Relaxed crystal structures

Rb2BaO2 (P21/c), relaxed in r2SCAN+rVV10:
{"group": "P2_1/c", "cell": {"a": 9.797, "b": 7.301, "c": 7.023, "beta": 93.11}, "sites": [["Rb", "4e", 0.0119, 0.254, 0.0092], ["Rb", "4e", 0.3256, 0.6657, 0.45], ["Ba", "4e", 0.3602, 0.132, 0.3675], ["O", "4e", 0.15, 0.5292, 0.7442], ["O", "4e", 0.4499, 0.0772, 0.7135]]}

Ba5Bi2O2 (C2/m), relaxed in r2SCAN+rVV10:
{"group": "C2/m", "cell": {"a": 12.51, "b": 7.787, "c": 7.53, "beta": 101.5}, "sites": [["Ba", "2c", 0, 0, 0.5], ["Ba", "4g", 0, 0.2358, 0], ["Ba", "4i", 0.2669, 0, 0.2864], ["Bi", "4i", 0.2645, 0, 0.7825], ["O", "4i", 0.0739, 0, 0.2116]]}
